Relaxed surfaces of Zr2BiN (P63/mmc)

Miller indices refer to the conventional cell with roughly a = 3.4 Å, c = 14.6 Å. A slab's termination, or an adsorbate's site, needn't be the most stable one. Unless it was free, the lattice is the bulk crystal's, which may come from another functional.

A (0001) slab (4 Bi, 4 N and 8 Zr atoms), relaxed in r2SCAN:
16
Lattice="3.5137 0 0 0 6.0858 0 0 0 28.6267" pbc="T T F"
Bi 1.757 0.978 7.411
Zr 0 2.019 9.756
Zr 1.757 5.099 9.791
N 0 0.069 10.871
N 1.757 2.983 10.898
Zr 1.757 1.005 12.041
Zr 0 4.071 11.985
Bi 0 2.033 14.312
Bi 1.757 5.076 14.315
Zr 1.757 1.028 16.642
Zr 0 4.048 16.585
N 0 6.026 17.728
N 1.757 3.112 17.755
Zr 0 2.056 18.836
Zr 1.757 5.062 18.871
Bi 0 4.021 21.215

A (0001) slab (2 Bi, 2 N and 4 Zr atoms), relaxed in r2SCAN with the first 3 atoms held:
8
Lattice="3.5137 0 0 -1.7568 3.0429 0 0 0 26.3261" pbc="T T F"
Bi 1.757 1.014 12.013
Zr 0 2.029 14.313
N 0 0 15.419
Zr 1.757 1.014 7.469
N 0 0 8.568
Zr 0 2.029 9.698
Zr 1.757 1.014 16.541
Bi 0 2.029 19.01
